Relaxed crystal structures

AgTaTe2 (P63mc), relaxed in r2SCAN+rVV10:
{"group": "P6_3mc", "cell": {"a": 3.738, "c": 16.264}, "sites": [["Ta", "2b", "1/3", "2/3", 0.25], ["Te", "2b", "1/3", "2/3", 0.6426], ["Te", "2b", "1/3", "2/3", 0.8595], ["Ag", "2b", "1/3", "2/3", 0.4783]]}

Ag2Mo3Te6 (P-31m), relaxed in r2SCAN+rVV10:
{"group": "P-31m", "cell": {"a": 6.094, "c": 16.342}, "sites": [["Ag", "1a", 0, 0, 0], ["Ag", "3f", 0.5, 0, 0], ["Te", "6k", 0.3338, 0, 0.1723], ["Mo", "6k", 0.6666, 0, 0.2826], ["Te", "6k", 0.3335, 0, 0.3929]]}

Ag2Mo3Te6 (C2/m), relaxed in r2SCAN+rVV10:
{"group": "C2/m", "cell": {"a": 6.095, "b": 10.551, "c": 16.814, "beta": 103.63}, "sites": [["Ag", "4i", 0.2395, 0, 0.9983], ["Ag", "4g", 0, 0.2592, 0], ["Te", "4i", 0.1179, 0, 0.1714], ["Te", "8j", 0.1206, 0.3324, 0.1726], ["Mo", "4i", 0.5235, 0, 0.2822], ["Mo", "8j", 0.5254, 0.334, 0.2826], ["Te", "4i", 0.2639, 0, 0.3931], ["Te", "8j", 0.2628, 0.3335, 0.3927]]}

Ag2NbMo2Te6 (C2/m), relaxed in r2SCAN+rVV10:
{"group": "C2/m", "cell": {"a": 6.225, "b": 10.751, "c": 16.907, "beta": 110.87}, "sites": [["Ag", "4i", 0.2459, 0, 1.0106], ["Ag", "4g", 0, 0.2517, 0], ["Te", "4i", -0.0006, 0, 0.166], ["Te", "8j", 0.0121, 0.3288, 0.163], ["Nb", "4i", 0.4474, 0, 0.2761], ["Mo", "8j", 0.4499, 0.3332, 0.2764], ["Te", "4i", 0.2213, 0, 0.3913], ["Te", "8j", 0.2292, 0.3307, 0.3905]]}

Ag3Ru5Te10 (P21/c), relaxed in r2SCAN+rVV10:
{"group": "P2_1/c", "cell": {"a": 19.383, "b": 6.413, "c": 6.429, "beta": 86.61}, "sites": [["Ag", "2a", 0, 0, 0], ["Ag", "4e", 0.0497, 0.61, 0.8875], ["Ru", "4e", 0.1723, 0.4974, 0.0623], ["Te", "4e", 0.1296, 0.3614, 0.4278], ["Te", "4e", 0.2088, 0.63, 0.6827], ["Ru", "4e", 0.3339, 0.0007, 0.0297], ["Te", "4e", 0.2932, 0.3729, 0.165], ["Te", "4e", 0.3765, 0.6279, 0.894], ["Ru", "2d", 0.5, 0.5, 0], ["Te", "4e", 0.4578, 0.3729, 0.3805]]}

Ag8Os13Te26 (C2/m), relaxed in r2SCAN+rVV10:
{"group": "C2/m", "cell": {"a": 96.052, "b": 4.056, "c": 5.366, "beta": 87.57}, "sites": [["Os", "2a", 0, 0, 0], ["Te", "4i", 0.5088, 0, 0.7156], ["Os", "4i", 0.5333, 0, 0.4747], ["Te", "4i", 0.0245, 0, 0.2037], ["Te", "4i", 0.0422, 0, 0.7456], ["Os", "4i", 0.0667, 0, 0.9494], ["Te", "4i", 0.5578, 0, 0.2337], ["Te", "4i", 0.5755, 0, 0.665], ["Os", "4i", 0.6, 0, 0.4241], ["Te", "4i", 0.0912, 0, 0.1531], ["Te", "4i", 0.1088, 0, 0.6949], ["Os", "4i", 0.1333, 0, 0.8991], ["Te", "4i", 0.6245, 0, 0.1832], ["Te", "4i", 0.6422, 0, 0.6144], ["Os", "4i", 0.6668, 0, 0.3743], ["Te", "4i", 0.1578, 0, 0.1025], ["Te", "4i", 0.1755, 0, 0.6434], ["Os", "4i", 0.1994, 0, 0.8494], ["Te", "4i", 0.6912, 0, 0.1243], ["Te", "4i", 0.7086, 0, 0.5692], ["Ag", "4i", 0.2234, 0, 0.1557], ["Ag", "4i", 0.2287, 0, 0.6677], ["Ag", "4i", 0.7411, 0, 0.3777], ["Ag", "4i", 0.7438, 0, 0.8785]]}

RuTe2 (Pnnm), relaxed in r2SCAN+rVV10:
{"group": "Pnnm", "cell": {"a": 5.31, "b": 6.42, "c": 4.024}, "sites": [["Ru", "2a", 0, 0, 0], ["Te", "4g", 0.2195, 0.3669, 0]]}

Ag2Ru3Te7 (Pmn21), relaxed in r2SCAN:
{"group": "Pmn2_1", "cell": {"a": 4.086, "b": 25.594, "c": 5.363}, "sites": [["Ag", "2a", 0, 0.0126, 0], ["Ag", "2a", 0, 0.0622, 0.4799], ["Ru", "2a", 0, 0.3118, 0.4564], ["Ru", "2a", 0, 0.5627, 0.4572], ["Ru", "2a", 0, 0.8122, 0.4671], ["Te", "2a", 0, 0.1565, 0.2415], ["Te", "2a", 0, 0.2192, 0.6822], ["Te", "2a", 0, 0.4041, 0.2361], ["Te", "2a", 0, 0.4705, 0.6781], ["Te", "2a", 0, 0.6548, 0.2355], ["Te", "2a", 0, 0.7211, 0.6785], ["Te", "2a", 0, 0.9194, 0.3359]]}

Ag2Ru3Te6S (Pmn21), relaxed in r2SCAN+rVV10:
{"group": "Pmn2_1", "cell": {"a": 4.035, "b": 24.476, "c": 5.369}, "sites": [["Ag", "2a", 0, 0.0213, 0.0443], ["Ag", "2a", 0, 0.056, 0.54], ["Ru", "2a", 0, 0.3038, 0.4422], ["Ru", "2a", 0, 0.5653, 0.4435], ["Ru", "2a", 0, 0.8261, 0.4531], ["Te", "2a", 0, 0.1418, 0.2252], ["Te", "2a", 0, 0.2073, 0.666], ["Te", "2a", 0, 0.3999, 0.2236], ["Te", "2a", 0, 0.4693, 0.6633], ["Te", "2a", 0, 0.6614, 0.2228], ["Te", "2a", 0, 0.7306, 0.6622], ["S", "2a", 0, 0.9257, 0.3251]]}

Ag2Ru3Te6S (Pm), relaxed in r2SCAN:
{"group": "Pm", "cell": {"a": 5.437, "b": 4.022, "c": 24.428, "beta": 87.24}, "sites": [["Ru", "1a", 0.1303, 0, 0.672], ["Ru", "1a", 0.0795, 0, 0.9345], ["Ru", "1a", 0.0234, 0, 0.1979], ["Te", "1a", 0.8971, 0, 0.7684], ["Te", "1a", 0.3199, 0, 0.8378], ["Te", "1a", 0.8394, 0, 0.0314], ["Te", "1a", 0.2627, 0, 0.101], ["Te", "1a", 0.7791, 0, 0.2948], ["Te", "1a", 0.206, 0, 0.3619], ["Ag", "1a", 0.8965, 0, 0.4598], ["Ag", "1a", 0.3906, 0, 0.4711], ["S", "1a", 0.3395, 0, 0.5813], ["Ru", "1b", 0.4867, 0.5, 0.3279], ["Ru", "1b", 0.551, 0.5, 0.0659], ["Ru", "1b", 0.6088, 0.5, 0.8026], ["Te", "1b", 0.296, 0.5, 0.2323], ["Te", "1b", 0.7491, 0.5, 0.1629], ["Te", "1b", 0.3523, 0.5, 0.9694], ["Te", "1b", 0.8058, 0.5, 0.8998], ["Te", "1b", 0.4084, 0.5, 0.7059], ["Te", "1b", 0.865, 0.5, 0.6385], ["S", "1b", 0.6435, 0.5, 0.4221], ["Ag", "1b", 0.6261, 0.5, 0.5412], ["Ag", "1b", 0.1195, 0.5, 0.527]]}

Ag3Ru4Te8Cl3 (Pmn21), relaxed in r2SCAN:
{"group": "Pmn2_1", "cell": {"a": 4.034, "b": 37.395, "c": 5.376}, "sites": [["Ru", "2a", 0, 0.2849, 0.45], ["Ru", "2a", 0, 0.457, 0.4511], ["Ru", "2a", 0, 0.6289, 0.4512], ["Ru", "2a", 0, 0.7991, 0.4594], ["Te", "2a", 0, 0.1773, 0.2418], ["Te", "2a", 0, 0.2217, 0.6749], ["Te", "2a", 0, 0.3482, 0.2316], ["Te", "2a", 0, 0.3938, 0.6707], ["Te", "2a", 0, 0.5202, 0.2316], ["Te", "2a", 0, 0.5658, 0.6707], ["Te", "2a", 0, 0.6921, 0.2309], ["Te", "2a", 0, 0.7376, 0.6702], ["Cl", "2a", 0, 0.8638, 0.2821], ["Cl", "2a", 0, 0.0704, 0.1931], ["Cl", "2a", 0, 0.9679, 0.1924], ["Ag", "2a", 0, 0.8814, 0.7963], ["Ag", "2a", 0, 0.0872, 0.6887], ["Ag", "2a", 0, 0.982, 0.6912]]}

Ag3Ru4Te8SeCl (Pm), relaxed in r2SCAN:
{"group": "Pm", "cell": {"a": 5.398, "b": 4.041, "c": 17.934, "beta": 94.54}, "sites": [["Ag", "1a", 0, 0, 0], ["Ag", "1a", 0.4883, 0, 0.0515], ["Ag", "1b", 0.1845, 0.5, 0.1097], ["Ru", "1a", 0.8021, 0, 0.2844], ["Ru", "1a", 0.9077, 0, 0.6419], ["Ru", "1b", 0.3602, 0.5, 0.4617], ["Ru", "1b", 0.445, 0.5, 0.8185], ["Te", "1a", 0.0911, 0, 0.5089], ["Te", "1a", 0.1841, 0, 0.8652], ["Te", "1a", 0.6257, 0, 0.4137], ["Te", "1a", 0.7185, 0, 0.7733], ["Te", "1b", 0.1033, 0.5, 0.3284], ["Te", "1b", 0.2008, 0.5, 0.688], ["Te", "1b", 0.5162, 0.5, 0.2371], ["Te", "1b", 0.6151, 0.5, 0.5932], ["Se", "1a", 0.8916, 0, 0.1407], ["Cl", "1b", 0.6561, 0.5, 0.9472]]}

Ag3Ru4Te8SeCl (Pmn21), relaxed in r2SCAN:
{"group": "Pmn2_1", "cell": {"a": 4.049, "b": 36.099, "c": 5.354}, "sites": [["Ru", "2a", 0, 0.2771, 0.45], ["Ru", "2a", 0, 0.4554, 0.4515], ["Ru", "2a", 0, 0.6336, 0.4515], ["Ru", "2a", 0, 0.8105, 0.4595], ["Te", "2a", 0, 0.1661, 0.2334], ["Te", "2a", 0, 0.2116, 0.6736], ["Te", "2a", 0, 0.3427, 0.2316], ["Te", "2a", 0, 0.39, 0.6715], ["Te", "2a", 0, 0.5209, 0.2316], ["Te", "2a", 0, 0.5682, 0.6715], ["Te", "2a", 0, 0.6991, 0.2308], ["Te", "2a", 0, 0.7462, 0.6705], ["Cl", "2a", 0, 0.8743, 0.2845], ["Se", "2a", 0, 0.0304, 0.5725], ["Ag", "2a", 0, 0.9592, 0.772], ["Ag", "2a", 0, 0.0985, 0.4373], ["Ag", "2a", 0, 0.0723, 0.9621]]}

Ag3Ru4Te8SBr (Pmn21), relaxed in r2SCAN+rVV10:
{"group": "Pmn2_1", "cell": {"a": 4.038, "b": 35.727, "c": 5.333}, "sites": [["Ru", "2a", 0, 0.2756, 0.45], ["Ru", "2a", 0, 0.4551, 0.4515], ["Ru", "2a", 0, 0.6345, 0.4516], ["Ru", "2a", 0, 0.8126, 0.4602], ["Te", "2a", 0, 0.1638, 0.2327], ["Te", "2a", 0, 0.2095, 0.673], ["Te", "2a", 0, 0.3416, 0.2317], ["Te", "2a", 0, 0.3893, 0.6714], ["Te", "2a", 0, 0.521, 0.2317], ["Te", "2a", 0, 0.5687, 0.6715], ["Te", "2a", 0, 0.7004, 0.2309], ["Te", "2a", 0, 0.7478, 0.6707], ["Br", "2a", 0, 0.8801, 0.2788], ["S", "2a", 0, 0.0283, 0.5298], ["Ag", "2a", 0, 0.9642, 0.7618], ["Ag", "2a", 0, 0.0938, 0.4053], ["Ag", "2a", 0, 0.0629, 0.9339]]}

Ag3Ru4Te8SBr (P21), relaxed in r2SCAN+rVV10:
{"group": "P2_1", "cell": {"a": 4.039, "b": 5.311, "c": 35.97, "beta": 90.29}, "sites": [["Ag", "2a", 0.0863, 0, 0.4882], ["Ag", "2a", 0.2046, 0.3398, 0.5975], ["Ag", "2a", 0.3388, 0.7948, 0.5612], ["Ru", "2a", 0.2401, 0.3034, 0.7769], ["Ru", "2a", 0.248, 0.302, 0.9554], ["Ru", "2a", 0.2559, 0.302, 0.1337], ["Ru", "2a", 0.262, 0.2921, 0.3108], ["Te", "2a", 0.235, 0.5184, 0.6662], ["Te", "2a", 0.2384, 0.0792, 0.7112], ["Te", "2a", 0.243, 0.5219, 0.8425], ["Te", "2a", 0.2451, 0.082, 0.89], ["Te", "2a", 0.2509, 0.5219, 0.0209], ["Te", "2a", 0.253, 0.082, 0.0683], ["Te", "2a", 0.2588, 0.5228, 0.1992], ["Te", "2a", 0.2608, 0.0829, 0.2464], ["S", "2a", 0.385, 0.258, 0.5352], ["Br", "2a", 0.2526, 0.4622, 0.3796]]}

Ag3Ru4Te9Br (P21), relaxed in r2SCAN+rVV10:
{"group": "P2_1", "cell": {"a": 4.051, "b": 5.307, "c": 36.911, "beta": 92.24}, "sites": [["Ag", "2a", 0.1088, 0, 0.4963], ["Ag", "2a", -0.0386, 0.2541, 0.6059], ["Ag", "2a", 0.1323, 0.7785, 0.5706], ["Ru", "2a", 0.172, 0.1853, 0.7825], ["Ru", "2a", 0.2345, 0.184, 0.9565], ["Ru", "2a", 0.2966, 0.1839, 0.1303], ["Ru", "2a", 0.3563, 0.1735, 0.3027], ["Te", "2a", 0.1326, 0.3973, 0.6745], ["Te", "2a", 0.1496, -0.0407, 0.7185], ["Te", "2a", 0.1952, 0.4043, 0.8465], ["Te", "2a", 0.2116, -0.0363, 0.8927], ["Te", "2a", 0.2573, 0.4042, 0.0203], ["Te", "2a", 0.2738, -0.0363, 0.0666], ["Te", "2a", 0.3196, 0.405, 0.1942], ["Te", "2a", 0.3358, -0.0359, 0.2402], ["Te", "2a", 0.3777, 0.2978, 0.5493], ["Br", "2a", 0.3846, 0.3384, 0.3714]]}

Ag3Ru4Te8SBr (P21), relaxed in r2SCAN+rVV10:
{"group": "P2_1", "cell": {"a": 4.04, "b": 5.288, "c": 72.05, "beta": 90}, "sites": [["Ru", "2a", 0.25, 0.3143, 0.7103], ["Ru", "2a", 0.2501, 0.313, 0.7995], ["Ru", "2a", 0.2501, 0.3129, 0.8886], ["Ru", "2a", 0.25, 0.3129, 0.9777], ["Ru", "2a", 0.25, 0.3129, 0.0668], ["Ru", "2a", 0.2499, 0.313, 0.156], ["Ru", "2a", 0.2499, 0.3129, 0.2451], ["Ru", "2a", 0.2482, 0.303, 0.3335], ["Te", "2a", 0.2499, 0.5289, 0.6549], ["Te", "2a", 0.2512, 0.0899, 0.6775], ["Te", "2a", 0.2501, 0.5329, 0.7431], ["Te", "2a", 0.2501, 0.093, 0.7668], ["Te", "2a", 0.2501, 0.5329, 0.8322], ["Te", "2a", 0.2501, 0.093, 0.8559], ["Te", "2a", 0.2501, 0.5329, 0.9213], ["Te", "2a", 0.25, 0.093, 0.945], ["Te", "2a", 0.25, 0.5329, 0.0104], ["Te", "2a", 0.25, 0.093, 0.0342], ["Te", "2a", 0.2499, 0.5329, 0.0995], ["Te", "2a", 0.2499, 0.093, 0.1233], ["Te", "2a", 0.2499, 0.5329, 0.1886], ["Te", "2a", 0.2499, 0.093, 0.2124], ["Te", "2a", 0.2499, 0.5338, 0.2777], ["Te", "2a", 0.2498, 0.0937, 0.3014], ["Br", "2a", 0.2356, 0.4727, 0.368], ["Ag", "2a", 0.7791, 0.8505, 0.3794], ["Ag", "2a", 0.6296, 0.3062, 0.3978], ["S", "2a", 0.5879, 0.7793, 0.4105], ["Ag", "2a", 0.0619, 0.0186, 0.4229], ["Ag", "2a", 0.8633, 0.5099, 0.4338], ["S", "2a", 0.3322, 0.2844, 0.4478], ["Ag", "2a", 0.3279, 0.7903, 0.4563], ["Ag", "2a", 0.1329, 0.2418, 0.4796], ["Br", "2a", 0.789, 0.7465, 0.4841]]}
